Relaxed structures: AgAl with Zn on 2 of 10 Ag sites and Sb on 2 of 10 Al sites

The cell and atoms relaxed within their starting symmetry. The learned potential PET-MAD chose the sites of any additives.

The crystal (Ag8Al8Sb2Zn2), relaxed in r2SCAN:
{"group": "P-1", "cell": {"a": 5.283, "b": 8.018, "c": 9.442, "alpha": 104.0, "beta": 100.82, "gamma": 108.62}, "sites": [["Ag", "2i", 0.0845, 0.4381, 0.3604], ["Ag", "2i", 0.1537, 0.9498, 0.6247], ["Ag", "2i", 0.2754, 0.338, 0.63], ["Ag", "2i", 0.4984, 0.7238, 0.6264], ["Al", "2i", 0.1099, 0.4668, 0.877], ["Al", "2i", 0.3137, 0.3806, 0.1319], ["Al", "2i", 0.3248, 0.8407, 0.8746], ["Al", "2i", 0.4805, 0.2545, 0.8756], ["Sb", "2i", 0.1102, 0.9279, 0.1403], ["Zn", "2i", 0.3269, 0.8211, 0.3848]]}
